Relaxed crystal structures

Cs4TiO4 (P-1), relaxed in r2SCAN:
{"group": "P-1", "cell": {"a": 7.086, "b": 7.06, "c": 10.344, "alpha": 74.58, "beta": 77.58, "gamma": 68.26}, "sites": [["Cs", "2i", 0.2014, 0.1231, 0.362], ["Cs", "2i", 0.7012, 0.6883, 0.0144], ["Cs", "2i", 0.7113, 0.5994, 0.3988], ["Cs", "2i", 0.8059, 0.1173, 0.1386], ["Ti", "2i", 0.2178, 0.6671, 0.2425], ["O", "2i", 0.0834, 0.7435, 0.4024], ["O", "2i", 0.4483, 0.4383, 0.2702], ["O", "2i", 0.2794, 0.8937, 0.1336], ["O", "2i", 0.0402, 0.6121, 0.1642]]}

Cs2Rb2TiO4 (P-1), relaxed in r2SCAN:
{"group": "P-1", "cell": {"a": 6.907, "b": 6.658, "c": 10.124, "alpha": 78.4, "beta": 78.79, "gamma": 73.81}, "sites": [["Rb", "2i", 0.2159, 0.1109, 0.3638], ["Cs", "2i", 0.6881, 0.7107, 0.028], ["Rb", "2i", 0.7339, 0.5382, 0.4188], ["Cs", "2i", 0.8171, 0.1481, 0.1681], ["Ti", "2i", 0.1877, 0.6481, 0.244], ["O", "2i", 0.0356, 0.7698, 0.391], ["O", "2i", 0.4231, 0.461, 0.2922], ["O", "2i", 0.2428, 0.8627, 0.1097], ["O", "2i", 0.0354, 0.4974, 0.1938]]}

Cs6Ti2O7 (P21/c), relaxed in r2SCAN:
{"group": "P2_1/n", "cell": {"a": 7.216, "b": 9.994, "c": 10.061, "beta": 91.85}, "sites": [["Cs", "4e", 0.8802, 0.2153, 0.7782], ["Cs", "4e", 0.2468, 0.5256, 0.9506], ["Cs", "4e", 0.6174, 0.8506, 0.0814], ["Ti", "4e", -0.0488, 0.135, 0.1271], ["O", "2a", 0, 0, 0], ["O", "4e", 0.0668, 0.2845, 0.0733], ["O", "4e", 0.7036, 0.1626, 0.1338], ["O", "4e", 0.0467, 0.0868, 0.2878]]}

Cs4K2Ti2O7 (P21/c), relaxed in r2SCAN:
{"group": "P2_1/n", "cell": {"a": 7.186, "b": 9.425, "c": 9.9, "beta": 90.68}, "sites": [["Cs", "4e", 0.8793, 0.2188, 0.7779], ["K", "4e", 0.2545, 0.5322, 0.9663], ["Cs", "4e", 0.6235, 0.8536, 0.0866], ["Ti", "4e", -0.0571, 0.1448, 0.1264], ["O", "2a", 0, 0, 0], ["O", "4e", 0.065, 0.3039, 0.0778], ["O", "4e", 0.6974, 0.1822, 0.1176], ["O", "4e", 0.015, 0.0853, 0.2932]]}

Cs4Tl2Ti2O7 (P21/c), relaxed in r2SCAN:
{"group": "P2_1/n", "cell": {"a": 7.229, "b": 9.778, "c": 10.793, "beta": 84.02}, "sites": [["Cs", "4e", 0.8606, 0.1869, 0.7628], ["Tl", "4e", 0.2039, 0.5768, 0.952], ["Cs", "4e", 0.6531, 0.8033, 0.0813], ["Ti", "4e", -0.1251, 0.1174, 0.1201], ["O", "2a", 0, 0, 0], ["O", "4e", 0.0144, 0.2672, 0.1388], ["O", "4e", 0.6632, 0.1819, 0.0675], ["O", "4e", -0.1668, 0.0206, 0.2628]]}

Cs4KTlTi2O7 (P21), relaxed in r2SCAN:
{"group": "P2_1", "cell": {"a": 7.179, "b": 9.148, "c": 11.069, "beta": 86.49}, "sites": [["Cs", "2a", 0.5929, 0.203, 0.5188], ["Cs", "2a", 0.8058, 0.7425, 0.0171], ["Cs", "2a", 0.3205, 0.7929, 0.8696], ["Cs", "2a", 0.109, 0.1104, 0.6564], ["Tl", "2a", 0.0462, 0.5057, 0.6839], ["K", "2a", 0.5953, 0.4301, 0.7945], ["Ti", "2a", 0.6466, 0.0777, 0.855], ["Ti", "2a", 0.8392, 0.8026, 0.6386], ["O", "2a", 0.7407, 0.9043, 0.7747], ["O", "2a", 0.8235, 0.2139, 0.8671], ["O", "2a", 0.74, 0.6206, 0.628], ["O", "2a", 0.4593, 0.1584, 0.7765], ["O", "2a", 0.085, 0.769, 0.6549], ["O", "2a", 0.5532, 0.027, 0.0041], ["O", "2a", 0.8088, 0.9097, 0.5034]]}

Cs4Rb2Ti2O7 (P21/c), relaxed in r2SCAN:
{"group": "P2_1/n", "cell": {"a": 7.205, "b": 9.688, "c": 9.946, "beta": 91.09}, "sites": [["Cs", "4e", 0.8791, 0.216, 0.7778], ["Rb", "4e", 0.2518, 0.5293, 0.9608], ["Cs", "4e", 0.6213, 0.8522, 0.0851], ["Ti", "4e", -0.0537, 0.1402, 0.1271], ["O", "2a", 0, 0, 0], ["O", "4e", 0.0649, 0.2948, 0.0754], ["O", "4e", 0.6995, 0.1724, 0.1262], ["O", "4e", 0.0299, 0.0868, 0.2915]]}

Cs5KTi2O7 (P21), relaxed in r2SCAN:
{"group": "P2_1", "cell": {"a": 7.212, "b": 9.715, "c": 9.974, "beta": 91.02}, "sites": [["Cs", "2a", 0.6276, 0.216, 0.5285], ["Cs", "2a", 0.8612, 0.7865, 0.976], ["Cs", "2a", 0.3613, 0.8538, 0.8341], ["Cs", "2a", 0.1225, 0.1474, 0.6599], ["Cs", "2a", 0.0092, 0.5259, 0.7087], ["K", "2a", 0.5057, 0.4654, 0.7815], ["Ti", "2a", 0.6801, 0.1414, 0.8772], ["Ti", "2a", 0.7907, 0.8619, 0.625], ["O", "2a", 0.7493, 0.0031, 0.7526], ["O", "2a", 0.8059, 0.2965, 0.839], ["O", "2a", 0.677, 0.7077, 0.6829], ["O", "2a", 0.4362, 0.1787, 0.8559], ["O", "2a", 0.0369, 0.8323, 0.6123], ["O", "2a", 0.7368, 0.0808, 0.0445], ["O", "2a", 0.693, 0.9122, 0.4645]]}

Cs5KTi2O7 (Pc), relaxed in r2SCAN:
{"group": "Pn", "cell": {"a": 7.212, "b": 9.785, "c": 9.916, "beta": 91.37}, "sites": [["Cs", "2a", 0.879, 0.9662, 0.778], ["Cs", "2a", 0.1205, 0.5354, 0.2225], ["Cs", "2a", 0.6209, 0.5979, 0.086], ["Cs", "2a", 0.3806, 0.8941, 0.9164], ["Cs", "2a", 0.2467, 0.2737, 0.9558], ["K", "2a", 0.747, 0.2184, 0.036], ["Ti", "2a", 0.9438, 0.8902, 0.1316], ["Ti", "2a", 0.0545, 0.6155, 0.8746], ["O", "2a", -0.0028, 0.7553, -0.0002], ["O", "2a", 0.0433, 0.0498, 0.0797], ["O", "2a", 0.9275, 0.4641, 0.9229], ["O", "2a", 0.6959, 0.9107, 0.142], ["O", "2a", 0.3002, 0.5811, 0.8845], ["O", "2a", 0.0472, 0.8396, 0.2921], ["O", "2a", 0.9875, 0.6705, 0.7066]]}

Cs5KTi2O7 (P-1), relaxed in r2SCAN:
{"group": "P-1", "cell": {"a": 7.211, "b": 9.724, "c": 9.962, "alpha": 89.51, "beta": 91.17, "gamma": 89.55}, "sites": [["Cs", "2i", 0.8814, 0.2179, 0.7786], ["Cs", "2i", 0.621, 0.7137, 0.7236], ["Cs", "2i", 0.6181, 0.8489, 0.0824], ["Cs", "2i", 0.8788, 0.3542, 0.4134], ["K", "2i", 0.2514, 0.5325, 0.9653], ["Cs", "2i", 0.2506, 0.0252, 0.5472], ["Ti", "2i", 0.9497, 0.1453, 0.1214], ["Ti", "2i", 0.5566, 0.6338, 0.3674], ["O", "1a", 0, 0, 0], ["O", "1h", 0.5, 0.5, 0.5], ["O", "2i", 0.0636, 0.2999, 0.0641], ["O", "2i", 0.4346, 0.7882, 0.4118], ["O", "2i", 0.7029, 0.1771, 0.1264], ["O", "2i", 0.8025, 0.6665, 0.374], ["O", "2i", 0.0415, 0.0954, 0.2842], ["O", "2i", 0.4812, 0.5778, 0.2018]]}
